Relaxed structures from a DFT study of a Si dangling bond (backed by three N) near the interface of Si3N4 on the polar faces of Al0.25Ga0.75N

They can include metastable forms and reference structures, such as a clean host or a free molecule. Learned potentials proposed many of the starting structures, and made any amorphous part.

A reaction's end (Al20FGa55H21N146Si50, net moment 1 μB), relaxed in r2SCAN:
293
Lattice="11.4786 0 0 -0.4415 11.4701 0 -0.3003 -0.2072 23.7841" pbc="T T T"
H 7.308 10.316 0.013
N 10.209 1.199 0.473
N 0.071 6.63 0.556
N 9.194 4.407 0.691
N 7.004 1.982 0.789
N 3.847 2.711 0.838
N 0.767 3.521 0.839
N 6.104 5.026 0.781
N 2.143 8.897 0.838
N 10.578 9.678 0.82
N 4.323 11.075 0.767
N 1.65 0.415 0.946
N 8.319 7.367 0.923
N 5.26 8.04 0.908
N 3.119 5.804 0.953
N 7.483 10.423 1.002
Ga 8.757 2.497 1.237
Al 0.417 1.677 1.348
Ga 10.157 7.855 1.327
Al 9.263 10.966 1.306
Ga 6.552 0.275 1.413
Ga 3.377 0.887 1.429
Ga 5.701 3.187 1.399
Ga 10.971 4.873 1.401
Ga 7.852 5.569 1.448
Ga 1.812 7.05 1.379
Al 0.853 10.185 1.404
Ga 2.594 4.094 1.454
Al 4.78 6.269 1.452
Ga 7.003 8.635 1.535
Ga 3.919 9.331 1.487
N 9.24 10.937 3.228
N 0.369 1.755 3.267
N 8.802 2.514 3.252
N 10.979 4.845 3.314
N 10.115 7.841 3.291
N 0.873 10.074 3.318
N 6.539 0.205 3.366
N 3.503 0.952 3.379
N 5.673 3.321 3.359
N 2.588 4.055 3.404
N 7.837 5.546 3.372
N 4.837 6.329 3.374
N 1.75 7.113 3.376
N 6.96 8.613 3.447
N 3.909 9.32 3.416
Ga 1.695 0.444 3.908
Ga 10.109 1.241 3.934
Ga 7.009 2.012 3.923
Ga 9.214 4.285 3.946
Al 3.054 5.828 3.92
Ga 10.558 9.649 3.922
Ga 3.913 2.751 3.982
Ga 0.816 3.516 3.961
Al 6.099 5.056 3.971
Ga -0.021 6.609 3.987
Ga 8.344 7.343 3.971
Al 5.228 8.079 4.008
Al 2.149 8.857 3.991
Ga 7.467 10.434 3.96
Ga 4.356 11.143 4.026
N 3.007 5.844 5.849
N 1.701 0.46 5.886
N 10.106 1.227 5.89
N 6.996 1.957 5.899
N 3.902 2.75 5.928
N 0.783 3.544 5.918
N 9.261 4.3 5.899
N 6.114 5.043 5.858
N -0.022 6.559 5.941
N 8.344 7.361 5.91
N 5.199 8.131 5.89
N 2.172 8.853 5.895
N 10.545 9.652 5.877
N 7.431 10.456 5.916
N 4.377 11.129 5.981
Al 6.555 0.213 6.522
Ga 0.393 1.737 6.55
Ga 8.77 2.499 6.504
Ga 5.677 3.258 6.525
Ga 2.577 4.052 6.516
Al 10.99 4.803 6.515
Ga 7.882 5.558 6.489
Ga 4.781 6.321 6.511
Al 1.729 7.097 6.486
Ga 10.122 7.875 6.525
Ga 6.985 8.645 6.497
Al 3.901 9.367 6.518
Ga 0.839 10.146 6.542
Ga 9.219 10.916 6.534
Ga 3.46 0.963 6.554
N 6.541 0.215 8.429
N 8.764 2.503 8.448
N 10.996 4.793 8.413
N 7.831 5.555 8.427
N 1.731 7.098 8.378
N 6.949 8.626 8.444
N 3.925 9.33 8.41
N 3.426 1.002 8.52
N 0.422 1.7 8.524
N 5.635 3.285 8.488
N 2.614 4.009 8.481
N 4.83 6.317 8.474
N 10.112 7.912 8.469
N 0.851 10.193 8.518
N 9.217 10.915 8.488
Ga 9.203 4.313 9.019
Al 6.112 5.036 9.039
Ga -0.034 6.604 9.02
Ga 8.32 7.361 9.005
Al 5.225 8.092 9.022
Ga 10.093 1.235 9.102
Ga 6.988 1.997 9.076
Al 3.9 2.757 9.09
Ga 0.842 3.518 9.12
Ga 3.023 5.818 9.083
Ga 2.156 8.86 9.108
Ga 7.433 10.408 9.075
Ga 4.312 11.136 9.056
Al 1.722 0.455 9.163
Ga 10.564 9.695 9.182
N 9.194 4.316 10.943
N 6.129 5.007 10.937
N -0.015 6.644 10.944
N 8.344 7.384 10.915
N 5.208 8.088 10.912
N 10.07 1.296 11.047
N 7.043 1.982 11.05
N 3.899 2.768 10.995
N 2.964 5.846 11.037
N 7.433 10.413 11.04
N 4.262 11.052 10.999
N 1.688 0.458 11.091
N 0.812 3.498 11.124
N 2.178 8.809 11.079
N 10.561 9.758 11.204
Ga 10.963 4.872 11.521
Ga 4.785 6.276 11.544
Ga 6.466 0.17 11.575
Al 0.351 1.709 11.649
Al 8.79 2.58 11.568
Ga 5.674 3.229 11.59
Ga 7.864 5.624 11.573
Ga 10.1 7.904 11.592
Ga 6.984 8.598 11.552
Al 3.926 9.271 11.6
Ga 3.475 0.969 11.705
Al 1.665 7.077 11.678
Ga 2.591 4.059 11.752
Ga 9.133 11.026 11.751
Ga 0.943 10.122 11.867
H 0.229 1.525 13.229
H 3.719 1.136 13.283
N 6.094 0.022 13.405
N 8.943 2.947 13.372
N 10.783 5.209 13.448
N 6.967 8.274 13.437
N 8.062 5.771 13.492
N 4.995 6.096 13.461
N 9.985 7.821 13.481
N 1.384 7.159 13.553
N 4.052 8.69 13.552
N 5.565 3.144 13.708
N 2.917 4.268 13.652
N 9.023 0.001 13.799
N 1.579 9.847 13.816
H 6.536 3.411 13.913
H -0.03 4.542 13.867
Si 9.139 4.568 13.927
H 4.262 9.623 13.947
Si 8.391 7.419 13.998
Si 5.479 7.622 14.033
Si 4.525 4.616 14.136
Si -0.228 6.85 14.12
H 0.414 2.664 14.294
Si 2.372 8.354 14.319
Si 5.613 1.346 14.437
H 9.323 10.979 14.353
Si 6.955 11.193 14.47
Si 8.841 1.73 14.56
N 0.523 3.398 15.008
N 7.259 1.397 15.133
Si 2.132 3.911 15.119
Si 0.913 10.635 15.11
N 1.542 0.844 15.368
N 10.688 10.675 15.527
N 9.179 4.317 15.59
N 3.391 2.818 15.722
N 8.464 7.878 15.691
N 4.663 0.508 15.767
N 10.089 1.842 15.769
N 5.684 7.64 15.751
N 6.552 10.181 15.753
N 4.746 4.854 15.947
N -0.41 6.8 15.87
Si 10.585 3.468 16.041
N 2.799 8.053 16.007
Si -0.095 0.829 16.142
Si 3.037 1.228 16.128
H 5.535 5.48 16.14
H 8.931 5.072 16.217
N 1.916 5.256 16.252
Si 7.042 8.609 16.278
Si 4.365 7.945 16.746
N 1.295 10.054 16.749
Si 9.777 7.596 16.766
Si 5.28 10.883 16.784
H 6.447 2.091 16.939
Si 4.547 3.335 16.905
Si 0.447 5.764 17.016
Si 3.336 5.407 17.137
Si -0.362 10.215 17.152
F 7.009 5.526 17.291
N 4.245 9.59 17.372
N 11.044 4.223 17.475
Si 2.505 9.181 17.456
N 5.723 2.38 17.603
N 2.611 1.382 17.777
N 10.305 8.933 17.794
N -0.138 0.337 17.861
N 4.046 6.697 17.936
N 6.873 0.131 18.034
N 9.347 6.467 17.968
N 7.145 8.819 17.965
N 3.487 4.008 18.074
H 2.079 0.62 18.173
N 0.577 6.753 18.445
H 8.726 2.143 18.553
Si 7.829 6.014 18.642
Si 7.388 10.355 18.75
Si 2.668 2.725 18.826
Si 10.026 3.908 18.927
Si 5.949 1.273 19.038
N 9.641 2.217 18.992
N 8.35 4.454 19.225
Si 10.526 6.523 19.236
N 2.108 8.847 19.179
Si 10.367 0.698 19.286
N 8.994 10.687 19.379
Si 6.53 7.99 19.468
Si 10.123 9.31 19.507
Si 4.301 6.296 19.686
N 5.012 -0.059 19.814
N 1.296 3.03 19.831
Si 1.595 7.27 19.791
N 10.924 4.988 19.94
N 3.824 2.305 19.992
N 5.425 4.901 20.027
N 2.561 5.86 20.098
N 4.898 7.918 20.121
N 6.418 2.487 20.248
N 7.539 6.83 20.227
N 9.921 7.793 20.196
N 6.661 9.685 20.16
Si 7.127 4.066 20.322
N 2.163 0.325 20.355
Si 1.739 10.065 20.433
Si 1.119 4.662 20.467
N -0.004 9.899 20.451
Si 4.911 3.369 20.628
Si 3.799 0.732 20.656
Si 4.84 9.696 20.65
Si 1.141 1.592 20.916
N 11.003 0.942 21.002
H -0.364 10.707 20.974
N 0.729 7.374 21.429
Si 8.731 7.393 21.372
H 0.182 8.235 21.39
N 3.165 9.882 21.516
Si 7.292 10.08 21.75
N 8.376 0.292 21.994
N 7.362 4.323 22.064
N 0.799 4.828 22.186
N 8.28 8.79 22.221
H 7.564 0.836 22.308
N 4.092 0.939 22.334
N 4.524 3.646 22.283
N 9.588 6.035 22.252
N 5.561 10.14 22.257
Si 9.813 1.26 22.368
N 1.685 2.292 22.4
N 10.123 3.041 22.384
H 5.477 6.14 22.406
Si -0.132 6.242 22.516
Si 8.98 4.416 22.699
Si 5.78 4.753 22.811
Si 4.078 10.819 22.796
Si 3.44 2.408 22.901
Si 0.386 3.35 22.897
H 1.916 8.665 23.6
H 10.199 9.443 23.58
H 7.96 7.317 23.696
H 4.989 7.889 23.671

A reaction's end (Al20FGa55H21N146Si50, net moment 1 μB), relaxed in r2SCAN under constraints:
293
Lattice="11.4786 0 0 -0.4415 11.4701 0 -0.3003 -0.2072 23.7841" pbc="T T T"
H 7.289 10.312 0.021
N 10.203 1.206 0.473
N 0.057 6.637 0.552
N 9.181 4.415 0.685
N 6.996 1.987 0.783
N 3.838 2.72 0.838
N 0.757 3.528 0.841
N 6.096 5.032 0.773
N 2.135 8.903 0.839
N 10.571 9.685 0.821
N 4.311 11.085 0.777
N 1.643 0.422 0.944
N 3.11 5.811 0.946
N 8.31 7.375 0.925
N 5.252 8.047 0.91
N 7.475 10.428 1.006
Ga 8.748 2.503 1.241
Ga 10.149 7.863 1.333
Al 9.257 10.972 1.31
Ga 6.544 0.283 1.42
Ga 3.366 0.898 1.437
Al 0.411 1.683 1.352
Ga 5.694 3.193 1.399
Ga 10.959 4.878 1.403
Ga 1.803 7.055 1.38
Al 0.847 10.192 1.409
Ga 2.586 4.103 1.458
Ga 7.842 5.575 1.451
Al 4.771 6.275 1.451
Ga 6.994 8.639 1.544
Ga 3.91 9.336 1.494
N 9.235 10.942 3.23
N 0.365 1.759 3.269
N 8.797 2.519 3.251
N 10.972 4.85 3.314
N 10.11 7.846 3.292
N 0.868 10.08 3.321
N 6.534 0.21 3.368
N 3.498 0.958 3.383
N 5.668 3.325 3.357
N 2.583 4.061 3.405
N 7.831 5.551 3.372
N 4.831 6.333 3.373
N 1.744 7.117 3.374
N 3.904 9.325 3.419
N 6.954 8.617 3.451
Ga 1.691 0.448 3.917
Ga 10.104 1.245 3.939
Ga 7.004 2.017 3.929
Al 3.05 5.833 3.926
Ga 10.554 9.654 3.927
Ga 3.909 2.757 3.987
Ga 0.812 3.521 3.965
Ga 9.209 4.289 3.951
Al 6.093 5.06 3.974
Ga -0.025 6.613 3.991
Ga 8.339 7.347 3.976
Al 5.223 8.083 4.014
Al 2.144 8.861 3.996
Ga 7.462 10.439 3.966
Ga 4.351 11.148 4.032
N 1.7 0.462 5.89
N 10.104 1.229 5.892
N 6.994 1.96 5.901
N 3.902 2.753 5.929
N 0.782 3.546 5.919
N 9.259 4.302 5.901
N 6.112 5.046 5.859
N 3.006 5.846 5.85
N -0.024 6.561 5.941
N 8.342 7.363 5.912
N 5.197 8.133 5.893
N 2.171 8.856 5.897
N 10.543 9.655 5.878
N 7.429 10.459 5.919
N 4.376 11.132 5.984
Al 6.554 0.215 6.53
Ga 8.768 2.501 6.51
Ga 5.676 3.261 6.532
Ga 2.576 4.054 6.522
Al 10.99 4.805 6.52
Ga 7.88 5.56 6.495
Ga 4.781 6.323 6.518
Al 1.728 7.099 6.491
Ga 10.12 7.877 6.53
Ga 6.983 8.647 6.503
Al 3.9 9.369 6.524
Ga 0.838 10.148 6.548
Ga 9.217 10.918 6.54
Ga 3.46 0.966 6.562
Ga 0.392 1.739 6.555
N 6.543 0.216 8.434
N 10.999 4.793 8.414
N 7.833 5.556 8.43
N 1.734 7.098 8.38
N 6.951 8.628 8.447
N 3.928 9.331 8.414
N 3.429 1.003 8.525
N 0.424 1.7 8.525
N 8.764 2.502 8.452
N 5.638 3.286 8.491
N 2.618 4.008 8.484
N 4.834 6.318 8.477
N 10.113 7.913 8.47
N 0.852 10.193 8.521
N 9.218 10.914 8.492
Ga 9.207 4.313 9.023
Al 6.114 5.035 9.049
Ga -0.032 6.606 9.023
Ga 8.322 7.362 9.011
Al 5.228 8.092 9.03
Ga 10.095 1.234 9.106
Ga 6.987 1.998 9.088
Al 3.905 2.758 9.101
Ga 0.847 3.517 9.126
Ga 3.027 5.817 9.089
Ga 2.159 8.859 9.113
Ga 7.434 10.409 9.085
Ga 4.316 11.136 9.066
Al 1.724 0.454 9.168
Ga 10.565 9.694 9.19
N 9.203 4.313 10.943
N 6.135 5.004 10.943
N -0.009 6.646 10.944
N 8.35 7.385 10.918
N 5.215 8.088 10.917
N 10.075 1.292 11.049
N 3.909 2.766 11.002
N 2.971 5.843 11.039
N 7.436 10.412 11.047
N 4.269 11.05 11.008
N 1.693 0.454 11.092
N 7.044 1.981 11.06
N 0.823 3.493 11.125
N 2.184 8.808 11.082
N 10.564 9.755 11.21
Ga 10.975 4.87 11.517
Ga 6.471 0.169 11.592
Al 8.794 2.577 11.569
Ga 5.679 3.231 11.622
Ga 7.872 5.622 11.577
Ga 4.791 6.274 11.555
Ga 10.104 7.901 11.603
Ga 6.99 8.596 11.563
Al 3.932 9.269 11.607
Ga 3.48 0.969 11.711
Al 0.356 1.705 11.65
Al 1.673 7.073 11.679
Ga 2.604 4.056 11.767
Ga 9.136 11.026 11.759
Ga 0.947 10.119 11.869
H 0.237 1.504 13.228
H 3.716 1.127 13.288
N 6.102 0.019 13.426
N 8.954 2.941 13.369
N 10.81 5.202 13.438
N 6.979 8.275 13.448
N 8.09 5.769 13.483
N 5.006 6.107 13.461
N 9.996 7.817 13.494
N 2.938 4.274 13.65
N 1.397 7.152 13.552
N 4.058 8.694 13.556
N 5.573 3.15 13.731
N 9.027 0.001 13.806
N 1.576 9.833 13.818
H 6.542 3.418 13.95
H -0.006 4.533 13.861
Si 9.165 4.564 13.917
Si 8.398 7.411 14.01
Si 5.488 7.623 14.042
H 4.263 9.628 13.951
Si -0.213 6.841 14.119
Si 4.534 4.646 14.183
H 0.452 2.633 14.29
Si 2.382 8.346 14.319
H 9.324 10.975 14.359
Si 5.618 1.351 14.453
Si 6.965 11.192 14.491
Si 8.848 1.736 14.567
N 0.557 3.376 14.995
N 7.268 1.397 15.15
Si 2.16 3.902 15.113
Si 0.896 10.603 15.114
N 1.527 0.805 15.376
N 10.672 10.645 15.537
N 9.276 4.317 15.566
N 3.362 2.754 15.708
N 8.47 7.885 15.708
N 4.661 0.48 15.773
N 10.104 1.831 15.773
N 5.679 7.67 15.755
N 6.585 10.184 15.791
N 4.683 4.844 15.946
N -0.39 6.801 15.874
Si 10.639 3.45 16.03
N 2.802 8.049 16.012
Si -0.099 0.803 16.14
Si 3.02 1.185 16.139
H 8.949 5.022 16.204
N 1.931 5.257 16.241
H 6.021 5.261 16.19
F 7.032 5.248 16.3
Si 7.038 8.593 16.298
Si 9.792 7.587 16.756
Si 4.366 7.94 16.75
N 1.284 10.029 16.758
Si 5.27 10.874 16.782
H 6.424 2.1 16.935
Si 4.509 3.334 16.859
Si 0.479 5.757 17.009
Si 3.398 5.405 17.075
Si -0.369 10.199 17.16
N 4.241 9.586 17.388
N 11.077 4.208 17.478
Si 2.505 9.171 17.46
N 5.687 2.38 17.59
N 2.594 1.362 17.79
N 10.297 8.92 17.804
N -0.145 0.321 17.867
N 4.055 6.701 17.949
N 6.856 0.132 18.038
N 9.377 6.449 17.96
N 7.092 8.778 18.012
N 3.47 4.011 18.06
H 2.05 0.615 18.196
N 0.597 6.748 18.449
H 8.748 2.142 18.481
Si 7.898 6.046 18.709
Si 7.375 10.367 18.745
Si 2.656 2.734 18.806
Si 10.046 3.902 18.906
Si 5.921 1.285 19.018
N 9.632 2.218 18.982
N 8.339 4.456 19.203
Si 10.554 6.522 19.235
N 2.106 8.852 19.194
Si 10.358 0.698 19.28
N 8.98 10.683 19.369
Si 10.115 9.308 19.506
Si 6.515 8.109 19.571
Si 4.277 6.289 19.679
N 4.984 -0.051 19.815
N 1.285 3.032 19.83
Si 1.6 7.273 19.8
N 10.915 4.986 19.941
N 3.803 2.315 19.989
N 5.42 4.913 20.024
N 2.562 5.866 20.126
N 4.897 7.929 20.12
N 6.396 2.489 20.236
N 7.515 6.89 20.203
N 9.914 7.786 20.191
N 6.647 9.75 20.181
Si 7.106 4.057 20.303
N 2.145 0.327 20.369
Si 1.722 10.07 20.44
Si 1.114 4.661 20.471
N -0.022 9.9 20.46
Si 4.89 3.38 20.618
Si 3.777 0.75 20.657
Si 4.796 9.74 20.66
Si 1.126 1.601 20.916
N 10.985 0.948 21
H -0.382 10.713 20.976
N 0.718 7.379 21.43
Si 8.727 7.414 21.372
H 0.175 8.243 21.39
N 3.147 9.885 21.53
Si 7.274 10.119 21.775
N 8.361 0.315 22.006
N 7.353 4.33 22.043
N 0.781 4.836 22.187
N 9.563 6.05 22.243
N 8.256 8.806 22.207
N 4.076 0.95 22.335
H 7.554 0.865 22.323
N 4.511 3.656 22.276
N 5.54 10.158 22.265
Si 9.806 1.273 22.374
N 1.67 2.302 22.401
N 10.112 3.05 22.383
H 5.473 6.148 22.401
Si -0.146 6.252 22.517
Si 8.964 4.421 22.695
Si 5.77 4.759 22.804
Si 4.057 10.835 22.811
Si 3.426 2.42 22.902
Si 0.374 3.358 22.902
H 1.909 8.672 23.601
H 10.203 9.453 23.581
H 7.949 7.318 23.699
H 4.981 7.898 23.673

A reaction's end (Al20FGa55H21N146Si50, net moment 1 μB), relaxed in r2SCAN:
293
Lattice="11.4786 0 0 -0.4415 11.4701 0 -0.3003 -0.2072 23.7841" pbc="T T T"
H 7.263 10.333 0.017
N 10.205 1.195 0.475
N 0.053 6.627 0.537
N 9.186 4.403 0.682
N 6.998 1.978 0.773
N 3.841 2.71 0.836
N 0.759 3.516 0.84
N 6.1 5.024 0.768
N 2.133 8.897 0.833
N 10.57 9.679 0.813
N 4.314 11.075 0.779
N 1.643 0.415 0.935
N 3.111 5.804 0.932
N 8.313 7.369 0.912
N 5.252 8.04 0.901
N 7.475 10.423 1
Ga 8.747 2.495 1.246
Ga 10.149 7.857 1.328
Al 9.256 10.965 1.311
Ga 6.545 0.28 1.428
Ga 3.365 0.89 1.439
Al 0.413 1.674 1.358
Ga 5.698 3.185 1.399
Ga 10.963 4.869 1.401
Ga 7.846 5.572 1.444
Al 4.771 6.269 1.446
Ga 1.803 7.048 1.371
Al 0.847 10.187 1.407
Ga 2.59 4.098 1.454
Ga 6.994 8.632 1.535
Ga 3.909 9.327 1.493
N 8.796 2.519 3.247
N 9.233 10.941 3.225
N 0.364 1.757 3.268
N 10.972 4.85 3.308
N 10.11 7.846 3.284
N 0.866 10.08 3.316
N 6.533 0.212 3.368
N 3.495 0.958 3.379
N 5.669 3.326 3.352
N 2.582 4.062 3.398
N 7.832 5.552 3.363
N 4.83 6.334 3.364
N 1.742 7.116 3.363
N 6.954 8.618 3.441
N 3.902 9.324 3.413
Ga 1.689 0.448 3.92
Ga 10.102 1.245 3.94
Ga 7.003 2.019 3.933
Ga 9.208 4.29 3.949
Al 3.047 5.835 3.922
Ga 10.553 9.654 3.926
Ga 3.908 2.759 3.984
Ga 0.811 3.522 3.964
Al 6.093 5.063 3.97
Ga -0.027 6.614 3.989
Ga 8.338 7.349 3.971
Al 5.222 8.085 4.008
Al 2.142 8.861 3.991
Ga 7.461 10.439 3.966
Ga 4.349 11.148 4.03
N 3 5.856 5.842
N 1.695 0.47 5.886
N 10.098 1.238 5.888
N 6.992 1.969 5.896
N 3.899 2.762 5.922
N 0.777 3.555 5.914
N 9.257 4.309 5.895
N 6.11 5.056 5.853
N -0.028 6.569 5.937
N 8.34 7.373 5.904
N 5.196 8.145 5.884
N 2.168 8.862 5.889
N 10.539 9.661 5.874
N 7.426 10.466 5.914
N 4.373 11.141 5.976
Al 6.551 0.225 6.528
Ga 8.764 2.51 6.514
Ga 5.674 3.271 6.532
Ga 2.573 4.063 6.517
Al 10.985 4.813 6.521
Ga 7.881 5.571 6.49
Ga 4.775 6.337 6.509
Al 1.724 7.108 6.49
Ga 10.116 7.885 6.531
Ga 6.981 8.655 6.502
Al 3.896 9.379 6.52
Ga 0.834 10.154 6.546
Ga 9.214 10.927 6.541
Ga 3.456 0.976 6.557
Ga 0.386 1.748 6.553
N 6.539 0.234 8.425
N 10.99 4.806 8.416
N 7.836 5.574 8.419
N 1.725 7.114 8.377
N 6.949 8.644 8.443
N 3.921 9.352 8.406
N 3.421 1.019 8.512
N 0.415 1.716 8.518
N 8.756 2.517 8.453
N 5.635 3.306 8.484
N 2.611 4.024 8.473
N 4.823 6.346 8.46
N 10.108 7.926 8.47
N 0.847 10.203 8.513
N 9.215 10.93 8.489
Ga 9.196 4.325 9.03
Al 6.109 5.067 9.026
Ga -0.038 6.619 9.027
Ga 8.316 7.378 9.017
Al 5.223 8.12 9.025
Ga 10.086 1.251 9.11
Ga 6.978 2.011 9.101
Al 3.9 2.774 9.094
Ga 0.842 3.531 9.124
Ga 3.022 5.832 9.079
Ga 2.158 8.876 9.112
Ga 7.428 10.429 9.084
Ga 4.313 11.159 9.063
Al 1.716 0.468 9.155
Ga 10.561 9.708 9.189
N 6.128 5.076 10.896
N 8.346 7.406 10.928
N 5.211 8.139 10.913
N 3.901 2.788 10.982
N 9.186 4.327 10.957
N 2.964 5.861 11.025
N -0.016 6.658 10.951
N 7.431 10.438 11.038
N 4.262 11.088 10.995
N 1.67 0.466 11.066
N 10.064 1.312 11.053
N 7.03 1.999 11.067
N 0.813 3.51 11.122
N 2.184 8.828 11.082
N 10.559 9.767 11.206
Ga 10.963 4.88 11.519
Ga 4.784 6.327 11.529
Ga 6.457 0.185 11.622
Al 0.35 1.718 11.642
Al 8.775 2.588 11.586
Ga 5.674 3.298 11.608
Ga 7.85 5.642 11.574
Ga 10.1 7.918 11.605
Ga 6.989 8.63 11.565
Al 3.93 9.319 11.609
Ga 3.458 0.996 11.706
Al 1.675 7.089 11.672
Ga 2.605 4.068 11.75
Ga 9.131 11.038 11.756
Ga 0.941 10.141 11.858
H 0.245 1.519 13.223
H 3.648 1.083 13.277
N 8.95 2.934 13.399
N 10.79 5.206 13.45
N 4.906 6.251 13.446
N 5.662 11.301 13.442
N 5.651 3.496 13.524
N 8.067 5.774 13.501
N 1.4 7.16 13.549
N 9.994 7.822 13.503
N 6.992 8.313 13.462
N 2.938 4.292 13.646
N 4.046 8.78 13.572
N 9.042 -0.033 13.796
H 6.607 3.716 13.796
N 1.556 9.837 13.821
H -0.019 4.536 13.859
Si 9.144 4.561 13.931
H 4.231 9.732 13.933
Si 8.395 7.416 14.007
Si 5.466 7.716 14.032
Si 4.56 4.715 14.058
Si -0.209 6.843 14.109
H 0.429 2.643 14.272
Si 2.384 8.362 14.313
H 9.354 10.956 14.337
Si 5.534 1.172 14.476
Si 6.979 11.107 14.495
Si 8.816 1.689 14.562
N 0.547 3.376 14.989
N 7.253 1.304 15.133
Si 2.171 3.867 15.093
Si 0.906 10.613 15.121
N 1.529 0.815 15.399
N 9.205 4.325 15.604
N 10.682 10.641 15.552
N 3.392 2.747 15.716
N 8.47 7.828 15.727
N 10.085 1.823 15.776
N 5.681 7.617 15.757
N 6.59 10.128 15.83
N 4.616 0.325 15.871
N 4.765 4.835 15.925
N -0.372 6.779 15.87
Si 10.61 3.442 16.016
N 2.806 8.041 16.013
H 5.552 5.461 16.112
Si -0.105 0.803 16.15
Si 3.04 1.161 16.158
H 9.071 5.127 16.203
N 1.956 5.218 16.246
Si 7.04 8.547 16.318
Si 4.573 3.281 16.84
Si 9.821 7.575 16.753
Si 4.361 7.898 16.757
N 1.305 10.028 16.769
Si 5.261 10.791 16.829
H 6.435 1.987 16.885
Si 0.498 5.732 16.998
Si 3.384 5.357 17.118
Si -0.348 10.189 17.165
N 11.083 4.186 17.463
Si 2.516 9.148 17.466
N 4.268 9.494 17.466
N 5.746 2.329 17.567
F 6.832 5.937 17.641
N 2.594 1.347 17.8
N 10.323 8.898 17.804
N -0.137 0.301 17.88
N 9.431 6.418 17.955
N 4.064 6.65 17.953
N 7.108 8.723 18.032
N 6.873 0.079 18.052
N 3.535 3.959 18.052
H 2.032 0.605 18.192
N 0.638 6.722 18.438
H 8.791 2.117 18.469
Si 8.015 5.955 18.71
Si 7.394 10.323 18.748
Si 2.679 2.705 18.809
Si 10.103 3.852 18.918
Si 5.951 1.243 19.015
N 9.66 2.18 18.994
N 8.394 4.398 19.231
Si 10.609 6.496 19.236
N 2.112 8.825 19.204
Si 10.374 0.659 19.294
N 8.994 10.642 19.381
Si 10.131 9.275 19.508
Si 6.512 8.098 19.587
Si 4.297 6.247 19.694
N 4.993 -0.077 19.817
N 1.304 3.01 19.828
Si 1.628 7.244 19.801
N 10.96 4.959 19.935
N 3.814 2.291 19.998
N 5.444 4.876 20.027
N 2.585 5.828 20.129
N 7.516 6.832 20.106
N 4.908 7.886 20.14
N 6.414 2.453 20.23
N 9.921 7.747 20.18
N 6.65 9.724 20.186
Si 7.13 4.015 20.312
N 2.154 0.3 20.372
Si 1.73 10.044 20.446
Si 1.145 4.632 20.484
N -0.014 9.866 20.474
Si 4.91 3.347 20.624
Si 3.786 0.726 20.658
Si 4.795 9.72 20.666
Si 1.137 1.575 20.919
N 10.999 0.915 21.011
H -0.376 10.679 20.99
Si 8.719 7.352 21.334
N 0.727 7.343 21.414
H 0.194 8.213 21.375
N 3.154 9.861 21.536
Si 7.275 10.073 21.782
N 8.379 0.263 22.021
N 7.361 4.301 22.043
N 0.792 4.813 22.193
N 9.565 6.008 22.215
N 8.221 8.723 22.178
N 4.085 0.929 22.335
N 4.524 3.632 22.276
N 5.543 10.131 22.269
H 7.577 0.802 22.372
Si 9.817 1.242 22.385
N 1.68 2.283 22.399
N 10.12 3.023 22.378
H 5.49 6.127 22.388
Si -0.145 6.226 22.509
Si 8.972 4.388 22.696
Si 5.777 4.739 22.803
Si 4.064 10.817 22.819
Si 3.434 2.4 22.903
Si 0.381 3.335 22.904
H 1.911 8.67 23.596
H 10.219 9.449 23.572
H 7.954 7.323 23.686
H 4.978 7.893 23.664
